Relaxed structures: amorphous Zr41Hf32Ba27 oxynitride with 47% N

A learned potential made each cell by melting and quenching, and DFT then relaxed it at 0 K.

A cell of the glass, with its volume free (Ba11Hf14N28O31Zr17), relaxed in r2SCAN+rVV10:
101
Lattice="11.6873 0 0 0 11.6873 0 0 0 11.6873" pbc="T T T"
Ba 3.654 6.338 0.217
O 0.172 1.3 0.275
Hf 0.799 8.924 0.257
O 2.971 0.59 0.377
O 6.362 11.152 0.548
N 8.344 7.66 0.732
O 5.974 5.088 0.964
O 10.791 9.895 1.046
N 5.605 2.063 1.079
O 11.152 4.025 1.117
O 8.871 0.982 1.339
Hf 0.308 5.852 1.337
Ba 2.373 2.794 1.413
Hf 10.663 0.226 1.472
Ba 8.628 3.666 1.73
O 5.272 8.022 1.676
O 1.976 8.706 1.773
Zr 6.939 0.767 2.05
N 2.101 5.351 1.962
Zr 6.7 6.823 2.029
Ba 3.991 10.252 2.14
Hf 9.573 8.343 2.194
N 10.838 6.8 2.759
O 11.348 0.832 3.143
O 9.025 10.144 3.084
Ba 5.095 3.772 3.44
N 6.138 11.117 3.426
Ba 3.266 7.113 3.489
N 8.131 7.51 3.615
O 5.734 6.227 3.754
N 7.352 2.043 3.949
Ba 11.645 3.281 4.019
O 9.345 4.385 4.181
Zr 7.298 9.637 4.191
O 4.24 1.523 4.585
Hf 9.766 6.482 4.59
N 2.582 3.911 4.918
Ba 10.42 11.103 5.149
Zr 6.143 0.728 5.155
O 5.716 8.648 5.3
Zr 8.1 3.267 5.524
N 6.571 4.483 5.596
O 11.603 5.736 5.568
N 10.233 8.317 5.594
Zr 6.62 6.578 5.67
N 2.293 7.211 5.776
Hf 2.893 2.193 5.857
N 7.519 10.793 5.874
O 0.964 1.571 5.969
Hf 1.798 5.21 6.239
Hf 0.47 8.068 6.344
N 8.823 6.043 6.552
O 0.528 10.038 6.56
O 4.788 11.404 6.601
N 6.585 2.029 6.951
N 5.192 6.154 7.115
Hf 6.075 9.825 7.076
N 9.781 3.029 7.17
Zr 5.554 4.012 7.39
Zr 10.543 5.104 7.42
Zr 3.548 7.381 7.371
O 7.222 8.149 7.353
Hf 9.251 8.007 7.452
N 0.786 4.113 7.604
Zr 0.008 2.163 7.675
N 3.757 2.791 7.682
N 11.229 7.248 8.044
Zr 5.005 0.961 8.21
Ba 8.596 0.597 8.287
O 1.828 8.554 8.251
N 2.614 5.865 8.388
O 4.577 8.881 8.373
O 9.687 9.86 8.391
Zr 0.001 10.136 8.536
N 11.519 0.379 8.676
O 6.412 10.994 8.755
Zr 2.472 3.912 9.195
N 6.386 4.239 9.267
N 3.409 0.074 9.424
Zr 8.54 3.844 9.428
Hf 0.988 6.761 9.526
Ba 6.255 6.899 9.483
O 8.667 7.619 9.521
N 1.058 2.491 9.649
N 10.331 4.951 9.562
Hf 3.137 9.676 9.661
O 5.702 1.664 10.054
Zr 1.517 0.584 10.39
N 9.431 2.415 10.409
N 1.101 10.252 10.4
O 1.268 5.017 10.667
O 2.248 7.935 10.673
Zr 11.23 3.321 10.811
O 3.788 3.808 10.908
Zr 9.462 6.547 10.923
Ba 8.053 9.919 10.883
Hf 4.79 0.289 11.238
Hf 5.701 3.481 11.194
O 8.207 4.958 11.176
O 4.315 9.89 11.203
N 11.433 7.222 11.421

A cell of the glass, with its volume free (Ba12Hf13N28O32Zr18), relaxed in r2SCAN+rVV10:
103
Lattice="11.9137 0 0 0 11.9137 0 0 0 11.9137" pbc="T T T"
N 11.554 7.606 0.208
Zr 1.44 11.681 0.181
Hf 4.004 9.89 0.428
O 6.902 7.111 0.53
N 1.893 9.589 0.562
N 6.133 10.516 0.623
N 3.599 0.01 0.848
O 4.558 4.811 0.767
Zr 7.583 9.132 0.829
O 10.511 2.627 0.853
Hf 2.411 4.682 0.902
N 0.258 4.618 0.998
Zr 11.022 9.453 1.141
Hf 10.439 5.927 1.16
Hf 4.71 6.815 1.232
N 9.193 10.379 1.213
Zr 6.062 0.669 1.298
N 2.577 6.587 1.469
N 8.085 1.295 1.843
Hf 0.383 2.522 1.914
O 4.884 2.08 2.038
O 4.364 8.704 2.03
O 9.706 7.607 2.136
N 1.066 0.558 2.187
O 2.363 3.069 2.2
N 8.842 4.872 2.21
Zr 3.131 0.997 2.629
Zr 9.245 2.801 2.641
Zr 7.912 6.7 2.875
Zr 8.315 11.326 2.884
O 5.839 6.457 2.999
O 7.59 9.021 2.998
O 11.628 9.968 3.044
Ba 1.978 8.606 3.285
O 6.37 11.666 3.255
N 11.163 2.16 3.62
Ba 5.001 4.05 3.696
Hf 11.674 0.085 3.817
O 3.085 11.127 3.8
Ba 5.359 9.609 4.059
N 9.568 11.741 4.44
N 8.471 3.057 4.598
O 2.792 5.113 4.639
O 3.495 1.79 4.709
N 8.507 6.598 4.786
Ba 10.048 8.774 4.869
N 11.378 4.732 5.145
Hf 9.351 4.812 5.291
O 0.688 7.603 5.325
N 0.78 0.515 5.49
Zr 2.885 0.163 5.611
Zr 0.082 2.793 5.63
Zr 8.965 1.446 5.674
Zr 1.326 5.711 5.688
O 4.7 11.064 6.104
Ba 6.631 7.184 6.331
O 5.921 4.706 6.456
N 10.452 2.283 6.848
O 7.368 1.183 6.917
Ba 3.779 3.337 6.901
O 1.244 3.824 7.049
Hf 6.4 11.326 7.022
N 7.477 9.604 7.096
O 8.837 4.82 7.248
O 2.472 6.169 7.414
O 2.856 0.873 7.578
Ba 0.621 8.693 7.629
O 2.829 9.745 7.799
O 10.544 10.312 7.804
Zr 6.911 4.481 8.167
Ba 0.128 0.429 8.297
Hf 10.024 3.539 8.477
Hf 8.842 9.732 8.608
N 5.494 11.891 8.711
Hf 3.502 11.273 8.779
O 5.528 3.037 8.873
Hf 1.478 5.265 8.977
Ba 4.153 7.683 9.001
N 6.557 6.211 9.134
N 9.551 7.774 9.089
Hf 6.95 1.592 9.169
O 8.11 11.629 9.243
N 11.429 4.869 9.341
N 8.234 3.169 9.362
O 10.922 2.228 9.771
N 1.213 7.144 9.766
O 2.171 11.899 10.136
Zr 10.956 6.807 10.18
Zr 7.917 7.141 10.327
O 4.435 10.121 10.307
Zr 6.378 10.896 10.437
N 7.669 9.221 10.553
N 2.071 4.328 10.695
Ba 3.764 2.187 10.888
N 6.476 1.112 11.147
Zr 11.912 3.51 11.072
N 9.409 5.88 11.317
Ba 9.501 0.637 11.466
O 4.005 7.829 11.478
O 11.504 10.924 11.705
O 1.052 1.92 11.797
Zr 1.735 7.671 11.766
Ba 7.22 4.123 11.905

A cell of the glass, with its volume free (Ba11Hf14N28O31Zr17), relaxed in r2SCAN+rVV10:
101
Lattice="11.6124 0 0 0 11.6124 0 0 0 11.6124" pbc="T T T"
Zr 8.704 4.052 0.011
Hf 9.091 7.247 0.062
O 10.646 8.56 0.152
Hf 9.129 10.4 0.155
Zr 2.224 3.344 0.663
N 1.465 1.307 0.896
Zr 3.525 9.003 0.869
N 9.926 5.528 0.97
N 4.022 11.187 0.989
N 7.512 3.006 1.18
N 10.77 11.157 1.238
N 5.607 8.791 1.354
Zr 0.422 9.457 1.417
O 7.826 11.219 1.459
N 10.442 2.468 1.615
O 8.429 8.162 1.707
N 1.199 4.631 1.822
O 3.734 2.543 1.894
O 2.178 8.215 2.107
Hf 10.886 4.36 2.277
Zr 5.853 10.842 2.297
Hf 3.021 0.661 2.459
Zr 8.439 1.712 2.46
Hf 0.033 0.911 2.624
O 1.361 10.866 2.716
Zr 6.834 7.774 2.907
Ba 5.708 3.597 3.202
O 11.209 8.471 3.183
O 6.679 0.871 3.339
Ba 2.816 6.005 3.329
O 5.614 6.247 3.434
Ba 9.218 10.11 3.634
O 10.111 0.819 3.872
O 1.696 1.549 3.935
O 8.201 2.971 3.937
N 6.596 9.575 3.877
N 4.12 11.286 3.944
O 10.671 5.063 4.148
Zr 10.731 7.104 4.546
N 8.447 7.311 4.552
Ba 1.892 9.227 4.706
O 1.055 6.868 5.248
Hf 5.322 10.2 5.39
Ba 8.486 4.736 5.549
Ba 0.535 3.241 5.561
Zr 2.938 0.705 5.699
N 3.117 5.089 5.831
Ba 7.137 1.464 5.915
O 5.702 3.638 5.88
Ba 5.434 6.391 5.955
O 4.199 8.71 5.951
O 10.395 8.269 6.181
O 1.503 11.161 6.227
Zr 8.245 8.309 6.373
N 4.755 0.134 6.677
N 2.689 2.249 6.993
N 6.643 9.483 7.029
Hf 4.019 3.785 7.072
Hf 1.826 6.053 7.117
N 11.261 5.589 7.418
O 8.069 6.583 7.427
O 8.736 0.322 7.664
O 8.903 3.392 7.737
O 0 2.633 7.94
Ba 11.174 10.998 7.937
N 3.086 7.342 8.138
Hf 4.851 8.741 8.096
O 9.165 9.114 8.123
Zr 10.333 7.252 8.283
N 2.514 4.601 8.539
O 5.35 4.694 8.53
Zr 4.709 0.181 8.743
Hf 10.484 4.12 8.664
O 3.234 10.145 8.779
Hf 1.802 2.48 8.944
Hf 7.661 10.357 8.884
Zr 8.411 1.712 9.123
N 5.769 7.17 9.091
O 0.365 8.073 9.051
N 6.579 0.898 9.175
Zr 7.261 5.678 9.188
Zr 3.933 5.878 9.584
Hf 2.217 8.689 9.604
N 5.69 9.928 9.591
N 9.584 5.937 9.742
N 0.775 0.71 9.847
N 3.464 1.455 9.874
O 7.451 3.777 9.996
N 9.328 0.185 10.348
O 9.872 2.878 10.336
O 0.866 3.442 10.614
N 8.085 8.997 10.593
N 3.617 7.71 10.841
Zr 6.159 8.323 10.891
Hf 2.36 0.121 11.04
Ba 5.439 2.656 11.145
Zr 11.085 1.37 11.232
Ba 0.737 6.101 11.183
O 7.258 6.282 11.23
O 3.502 4.652 11.277
N 1.762 9.727 11.387

A cell of the glass, with its volume free (Ba12Hf13N28O32Zr18), relaxed in r2SCAN+rVV10:
103
Lattice="11.7627 0 0 0 11.7627 0 0 0 11.7627" pbc="T T T"
Zr 7.403 2.588 0.009
N 6.365 4.507 0.081
N 10.841 6.132 0.217
O 3.666 11.515 0.167
O 7.823 0.352 0.286
Hf 7.606 9.754 0.297
Ba 11.672 9.07 0.455
N 1.081 2.274 0.593
N 6.918 7.817 0.808
O 0.957 11.26 0.917
Ba 10.59 1.117 1.002
O 3.927 3.946 1.033
N 9.522 3.719 1.209
N 3.801 8.945 1.296
N 1.418 5.307 1.382
Zr 2.693 7.139 1.548
N 9.211 9.46 1.463
Hf 2.073 3.299 1.841
O 6.259 10.417 1.786
N 6.571 2.448 2.128
Zr 5.532 4.949 2.112
Zr 11.138 5.171 2.077
Zr 7.104 0.465 2.294
Zr 8.456 7.435 2.294
Hf 5.439 8.434 2.286
N 4.431 6.599 2.538
Ba 2.976 10.942 2.611
N 7.488 5.56 2.753
Zr 8.292 3.748 2.976
O 10.469 7.006 2.964
O 1.621 8.217 2.988
O 3.271 2.033 3.134
N 8.929 0.595 3.171
O 0.567 3.483 3.295
Hf 9.211 10.242 3.462
N 7.683 8.592 3.746
Hf 5.129 2.211 3.885
O 9.889 4.573 3.902
O 5.157 4.227 3.979
O 4.824 9.311 3.993
Zr 0.112 7.798 4.266
N 10.943 9.77 4.315
N 6.159 0.396 4.409
O 7.386 3.012 4.801
Ba 2.784 4.404 4.868
N 0.66 5.875 4.936
Zr 6.449 10.136 4.958
Ba 0.603 0.524 5.226
Zr 11.349 3.935 5.155
Zr 8.437 1.162 5.287
N 8.486 10.793 5.425
O 10.186 2.117 5.551
Ba 3.807 7.598 5.554
Ba 8.564 6.313 5.727
N 4.633 2.412 5.875
O 1.03 2.864 6.139
O 5.807 6.088 6.091
Zr 6.029 4.144 6.229
Zr 10.146 9.678 6.332
N 11.614 8.109 6.463
Hf 5.539 0.751 6.69
N 5.362 10.353 6.68
O 10.803 4.937 6.932
Zr 0.578 6.289 7.059
O 1.939 11.037 7.124
O 8.778 8.502 7.226
N 7.376 1.377 7.339
O 7.778 4.292 7.286
O 2.597 5.762 7.265
O 10.799 11.358 7.272
Ba 2.792 2.843 8.061
O 3.56 8.316 8.054
Zr 3.623 10.351 8.112
O 5.351 3.741 8.239
O 4.336 0.631 8.302
Ba 10.724 2.652 8.254
Ba 6.375 8.322 8.347
Hf 7.189 2.957 8.681
Zr 0.559 10.963 8.773
O 0.769 6.582 9.154
Ba 8.701 11.424 9.174
Zr 3.152 6.638 9.252
Ba 10.069 7.676 9.321
O 0.467 0.977 9.674
O 10.913 10.013 9.817
N 5.086 6.42 9.907
N 5.04 10.182 9.904
N 2.227 10.528 9.86
N 8.726 2.878 10.14
O 11.402 4.228 10.126
O 2.712 4.73 10.095
O 8.396 5.923 10.156
O 8.03 9.271 10.201
Hf 4.757 0.569 10.327
N 6.051 2.131 10.383
N 3.354 2.021 10.501
Zr 4.457 3.79 10.826
Hf 0.934 5.583 11.021
Hf 9.699 4.598 11.066
Hf 6.691 6.329 11.082
Hf 3.55 9.521 11.108
N 2.362 7.422 11.188
Hf 1.846 0.753 11.261

A cell of the glass, with its volume free (Ba11Hf14N28O31Zr17), relaxed in r2SCAN+rVV10:
101
Lattice="11.8107 0 0 0 11.8107 0 0 0 11.8107" pbc="T T T"
N 11.007 3.505 0.106
Zr 7.427 6.187 0.06
O 9.455 6.612 0.063
Hf 7.384 11.608 0.132
N 9.298 0.527 0.172
O 4.273 3.004 0.343
O 4.996 10.865 0.375
N 8.233 4.144 0.631
Zr 11.144 11.432 0.621
O 5.764 5.231 0.797
O 4.015 7.903 0.81
Hf 6.281 3.21 0.875
Ba 2.967 0.752 1.127
O 11.019 9.52 1.065
O 6.966 7.786 1.166
Hf 10.056 5.174 1.313
Zr 5.592 9.213 1.539
O 0.207 5.953 1.618
Zr 0.126 2.814 1.831
Ba 1.551 8.651 1.831
O 7.247 10.516 1.767
Ba 3.414 5.242 1.963
N 0.065 0.837 2.082
O 2.1 2.978 2.105
N 6.371 2.33 2.68
Ba 9.077 8.805 2.658
O 9.666 6.189 2.978
O 10.518 3.577 3.052
Ba 8.829 1.415 3.261
N 4.894 9.246 3.422
O 3.391 0.935 3.614
Zr 11.739 6.348 3.68
O 1.865 10.137 3.805
O 1.982 7.138 4.02
O 11.531 8.318 4.024
Zr 2.218 2.712 4.186
N 1.257 4.605 4.223
Hf 3.763 10.691 4.24
Hf 5.202 1.849 4.272
O 9.262 10.998 4.388
N 3.981 3.664 4.633
O 4.587 6.427 4.733
Ba 7.09 4.991 4.787
Ba 11.671 11.511 4.753
O 7.218 7.782 4.932
Zr 11.042 3.777 5.221
Hf 5.349 8.144 5.2
N 5.253 11.76 5.246
N 0.553 2.176 5.346
Zr 2.733 5.619 5.351
Zr 1.496 8.677 5.466
N 10.932 5.85 5.575
O 9.189 3.074 5.682
O 6.138 2.583 5.881
N 3.432 9.696 6.037
Ba 9.641 8.252 6.088
Ba 7.567 11.204 6.169
O 0.123 9.558 6.498
N 3.2 1.613 6.748
Hf 4.419 3.349 6.775
N 2.056 7.092 6.949
Zr 4.154 11.692 7.015
N 2.567 4.34 7.112
O 5.591 5.147 7.097
Zr 1.295 2.434 7.254
O 5.511 8.404 7.304
Hf 11.666 5.901 7.486
N 11.311 3.793 7.565
Zr 9.274 2.969 7.83
O 0.552 0.616 7.932
O 8.321 1.157 7.872
O 8.313 9.478 8.005
Hf 3.515 8.762 8.135
O 10.426 7.12 8.276
O 5.701 0.059 8.394
Hf 2.503 5.777 8.744
N 3.174 10.691 8.72
N 5.093 2.947 8.797
Ba 10.158 11.361 8.93
N 7.742 3.716 8.973
Hf 6.028 4.916 8.955
Zr 6.828 8.619 8.973
Zr 6.749 1.814 9.101
Zr 1.792 0.32 9.505
N 0.664 5.499 9.491
N 10.179 2.266 9.575
N 1.713 2.584 9.639
N 2.729 7.608 9.691
N 4.959 8.971 9.779
Hf 11.793 3.595 9.898
N 4.081 5.148 10.014
N 6.643 6.726 9.975
Zr 4.847 10.981 10.105
Hf 3.671 3.029 10.257
O 3.652 0.883 10.446
O 7.125 10.469 10.354
Ba 11.47 7.692 10.551
Zr 4.405 7.204 10.773
N 0.623 11.302 10.867
N 6.894 1.726 11.202
Hf 9.156 2.513 11.284

A cell of the glass, with its volume free (Ba11Hf13N26O30Zr16), relaxed in r2SCAN+rVV10:
96
Lattice="11.6391 0 0 0 11.6391 0 0 0 11.6391" pbc="T T T"
O 1.679 9.33 0.446
N 3.93 2.763 0.593
Hf 0.452 11.327 0.656
N 4.59 10.726 0.883
Hf 5.861 9.177 1.019
N 11.42 1.544 1.109
O 5.848 5.392 1.217
O 9.132 3.236 1.281
Ba 2.243 6.735 1.416
Zr 7.892 4.753 1.589
N 8.516 0.104 1.759
O 4.345 8.231 2.028
Zr 9.882 1.635 2.338
Hf 4.711 3.868 2.253
Hf 3.129 9.936 2.277
N 1.483 11.242 2.408
Ba 6.026 0.678 2.644
O 7.063 9.212 2.633
O 6.687 3.59 2.833
N 8.745 6.022 2.906
O 3.703 5.32 3.105
N 10.509 8.992 3.095
Ba 1.787 2.083 3.174
O 0.446 6.083 3.174
Zr 8.842 10.181 3.292
O 1.904 8.762 3.421
Ba 5.965 6.908 3.548
O 4.309 2.464 3.575
Zr 10.453 6.999 3.645
Hf 0.477 10.231 3.826
O 4.213 10.715 3.767
N 10.285 11.578 3.899
O 10.63 2.671 4.019
O 6.653 0.01 5.047
O 1.015 0.345 5.109
Ba 2.481 6.958 5.187
Ba 6.333 2.752 5.335
Zr 10.769 1.162 5.419
O 5.117 8.313 5.393
O 8.54 9.704 5.359
Hf 5.136 10.267 5.519
Ba 9.496 4.454 5.569
N 10.407 7.148 5.822
O 0.74 9.488 5.828
Zr 10.336 9.311 6.219
O 8.778 1.841 6.279
Ba 7.361 7.597 6.82
N 3.74 11.005 6.825
Zr 7.788 11.511 6.849
Hf 1.723 11.064 6.865
O 11.229 2.926 6.973
N 7.015 4.764 6.969
N 10.22 11.406 6.985
N 3.769 3.458 7.238
O 6.542 9.965 7.194
O 3.952 6.41 7.449
N 1.913 1.398 7.472
O 1.218 5.683 7.456
N 6.186 1.201 7.606
Hf 4.092 1.374 7.564
Zr 1.626 3.511 7.562
Hf 5.197 4.891 7.838
Zr 11.079 6.822 7.873
Zr 9.729 1.949 8.202
N 10.253 8.803 8.243
N 9.665 5.756 8.656
N 1.024 10.767 8.852
O 6.436 6.468 9.028
Zr 2.618 6.554 8.968
Zr 10.487 10.773 9.006
N 8.486 0.257 9.108
Hf 7.909 4.904 9.05
N 3.003 8.468 9.311
Ba 5.173 9.819 9.274
N 8.56 3.008 9.419
Hf 1.55 1.129 9.491
O 11.161 1.37 9.549
Zr 6.747 1.882 9.455
N 3.93 1.341 9.583
N 1.685 3.314 9.563
N 5.738 3.881 9.661
O 0.615 7.196 9.752
Zr 1.363 9.092 10.117
Hf 3.687 3.536 10.288
N 3.606 5.587 10.518
Zr 5.664 5.986 10.898
Ba 9.32 7.807 10.891
Ba 10.874 3.603 11.057
N 10.416 10.446 11.118
O 6.345 0.84 11.177
O 7.912 5.502 11.166
O 5.534 7.911 11.171
O 2.105 0.366 11.322
O 7.481 9.655 11.343
Zr 8.453 11.342 11.37
Hf 4.178 0.831 11.528
